Relaxed surfaces of CuGaSi2O6 (C2/c)

Miller indices refer to the conventional cell with roughly a = 9.6 Å, b = 8.6 Å, c = 5.2 Å, beta = 110.0°. A slab's termination, or an adsorbate's site, needn't be the most stable one. Unless it was free, the lattice is the bulk crystal's, which may come from another functional.

A (110) slab (4 Cu, 4 Ga, 24 O and 8 Si atoms), relaxed in r2SCAN with the first 18 atoms held:
40
Lattice="5.2984 0 0 1.668 6.2676 0 0 0 26.2054" pbc="T T F"
O 1.211 1.013 10.747
O 1.386 4.384 10.876
O 4.035 4.398 10.862
Cu 4.661 2.129 11.35
Si 2.713 4.236 11.808
O 3.688 0.163 11.897
O 2.812 2.77 12.444
Ga 2.011 1.036 12.482
O 2.707 5.49 12.872
O 5.633 1.65 13.334
Ga 6.329 6.104 13.723
O 5.528 4.37 13.761
O 2.984 0.709 14.308
Si 5.627 2.904 14.397
Cu 3.679 5.011 14.855
O 4.305 2.742 15.343
O 1.656 2.756 15.329
O 1.831 6.127 15.458
O 3.615 1.15 6.964
O 4.068 3.996 7.263
Ga 4.537 5.816 7.637
Si 3.807 2.487 7.874
O 1.225 0.179 8.215
Cu 1.991 4.652 8.606
O 2.35 2.584 8.751
O 5.026 2.26 8.978
Si 1.152 1.482 9.192
O 5.511 5.816 9.202
Si 5.365 5.308 10.706
Si 2.975 1.832 15.5
O 2.829 1.324 17.004
Si 1.89 5.658 17.014
O 3.314 4.88 17.227
O 5.99 4.556 17.454
Cu 1.051 2.488 17.6
O 5.447 0.694 17.99
Si 4.533 4.653 18.331
Ga 3.803 1.324 18.569
O 4.273 3.144 18.942
O 4.725 5.99 19.241

A (100) slab (6 Cu, 6 Ga, 36 O and 12 Si atoms), relaxed in r2SCAN with the first 26 atoms held:
60
Lattice="5.2984 0 0 0 8.7081 0 0 0 27.4773" pbc="T T F"
O 1.316 3.677 11.391
O 3.965 5.031 11.391
O 2.367 0.01 11.65
O 3.793 2.259 11.578
O 1.144 6.449 11.578
O 5.016 8.698 11.65
Si 3.694 0.783 12.191
Si 1.045 7.925 12.191
Si 1.31 3.571 13.031
Si 3.959 5.137 13.031
O 1.211 2.095 13.644
O 2.637 4.344 13.572
O 5.286 4.364 13.572
O 3.86 6.613 13.644
O 3.688 0.677 13.831
O 1.039 8.031 13.831
Ga 2.011 0.863 14.865
Cu 4.661 2.437 14.865
Cu 2.011 6.271 14.865
Ga 4.661 7.845 14.865
O 0.335 0.677 15.899
O 2.984 8.031 15.899
O 2.812 2.095 16.087
O 0.163 6.613 16.087
O 1.386 4.344 16.158
O 4.035 4.364 16.158
O 4.139 4.066 6.604
O 1.49 4.642 6.604
O 2.237 2.169 7.055
O 4.886 6.539 7.055
Si 2.682 3.736 7.267
Si 0.033 4.972 7.267
O 0.527 0.126 7.849
O 3.176 8.583 7.849
Si 1.936 0.918 8.046
Si 4.586 7.79 8.046
O 2.919 4.086 8.839
O 0.27 4.622 8.839
O 1.782 1.585 9.537
O 4.432 7.123 9.537
Ga 2.667 3.095 10.29
Ga 0.018 5.613 10.29
Cu 0.077 2.024 10.369
Cu 2.726 6.684 10.369
Si 2.706 3.563 16.681
Si 0.056 5.146 16.681
Si 0.356 0.782 17.558
Si 3.005 7.926 17.558
O 4.166 0.274 18.13
O 1.517 8.435 18.13
O 0.56 2.227 18.172
O 3.209 6.481 18.172
O 2.72 3.597 18.302
O 0.071 5.112 18.302
Cu 3.995 1.97 19.438
Ga 0.972 3.777 19.362
Ga 3.621 4.931 19.362
Cu 1.345 6.738 19.438
O 4.645 3.613 20.271
O 1.995 5.095 20.271

A (11-1) slab (6 Cu, 6 Ga, 36 O and 12 Si atoms), relaxed in r2SCAN with the first 24 atoms held:
60
Lattice="6.4858 0 0 -0.7229 7.2069 0 0 0 27.2248" pbc="T T F"
O 3.934 6.315 11.148
Cu 1.784 7.006 11.255
Cu 5.737 3.123 11.52
O 3.587 3.814 11.627
Si 2.52 2.613 11.975
O 6.293 0.891 12.216
O 5.881 5.04 12.675
O 3.11 1.348 12.759
O 1.283 3.287 12.794
Ga 3.999 5.234 12.941
O 1.996 5.807 13.16
Si 0.787 4.721 13.4
Si 6.095 0.734 13.825
O 4.162 6.854 14.065
Ga 2.882 0.22 14.284
O 5.598 2.168 14.431
O 1 0.415 14.55
O 3.771 4.106 14.466
O 0.588 4.563 15.009
Si 4.362 2.841 15.249
O 3.294 1.64 15.598
Cu 1.144 2.331 15.705
Cu 4.374 5.656 15.97
O 2.224 6.346 16.077
Cu 0.156 0.009 7.194
O 5.178 1.329 7.267
O 0.359 5.705 7.696
O 0.895 2.689 8.18
Si 4.347 0.418 8.344
O 2.793 0.834 8.414
O 3.867 6.076 8.401
Ga 5.572 2.788 8.468
O 3.563 3.251 8.705
Si 2.241 2.286 8.914
Si 0.377 5.4 9.239
O 5.661 4.266 9.664
O 5.12 1.188 9.754
Ga 3.573 4.85 9.761
O 1.731 4.974 9.998
O -0.055 6.728 10.189
O 1.961 2.102 10.532
Si 5.836 0.161 10.838
Si 1.046 5.293 16.387
O 4.92 3.353 16.693
O -0.273 5.934 17.036
O 5.15 0.48 17.227
Ga 3.309 0.604 17.464
O 1.761 4.267 17.471
O 1.22 1.188 17.561
Si 0.018 0.054 17.986
Si 4.64 3.169 18.311
O 3.319 2.204 18.52
Ga 1.309 2.666 18.757
O 4.088 4.621 18.811
O 2.292 6.585 18.824
Si 2.535 5.037 18.88
O 5.986 2.765 19.044
O -0.687 6.957 19.529
O 1.703 4.125 19.958
Cu 0.24 5.445 20.031

A (010) slab (6 Cu, 6 Ga, 36 O and 12 Si atoms), relaxed in r2SCAN with the first 24 atoms held:
60
Lattice="5.2984 0 0 -1.9624 9.0166 0 0 0 27.1829" pbc="T T F"
O 0.969 3.215 11.424
O 3.618 3.215 11.405
O -0.282 5.801 11.424
O 2.367 5.801 11.405
O 4.947 1.034 12.092
O 1.039 7.983 12.092
Si -0.358 2.674 12.198
Si 1.045 6.342 12.198
Ga 1.325 0 12.277
Cu 2.993 4.508 13.332
O 2.125 1.222 13.509
O -1.438 7.795 13.509
O -0.457 3.287 13.673
O 1.144 5.73 13.673
Cu 3.974 0 13.851
Ga 0.343 4.508 14.906
Si 2.026 1.834 14.985
Si -1.34 7.183 14.985
O 2.02 3.474 15.091
O 3.965 5.542 15.091
O 0.699 1.293 15.759
O 3.348 1.293 15.778
O -0.012 7.724 15.759
O 2.637 7.724 15.778
Cu 1.325 0 7.149
O 2.705 1.174 7.092
O 3.28 7.842 7.092
Cu 0.343 4.508 7.371
O 4.194 3.368 7.472
O 1.791 5.649 7.472
Si 3.572 1.924 8.134
Si 2.413 7.093 8.134
Ga 2.993 4.508 8.265
O 2.4 2.967 9.135
O 3.585 6.049 9.135
O 4.517 1.317 9.252
O 1.468 7.7 9.252
Ga 3.974 0 10.508
O 2.283 0.974 10.816
Si 2.279 2.571 10.757
Si 3.707 6.445 10.757
O -1.596 8.043 10.816
Si 4.688 1.937 16.426
O -0.615 3.535 16.367
O 1.302 5.482 16.367
Si 1.297 7.08 16.426
Ga 2.993 4.508 16.675
O 2.449 3.191 17.931
O 3.536 5.825 17.931
O 4.567 1.541 18.047
O 1.419 7.476 18.047
Ga 3.974 0 18.918
Si 3.394 2.584 19.049
Si 2.591 6.432 19.049
O 2.772 1.141 19.71
O 3.213 7.876 19.71
Cu 1.325 0 19.812
Cu 0.343 4.508 20.034
O 4.261 3.334 20.091
O 1.724 5.683 20.091
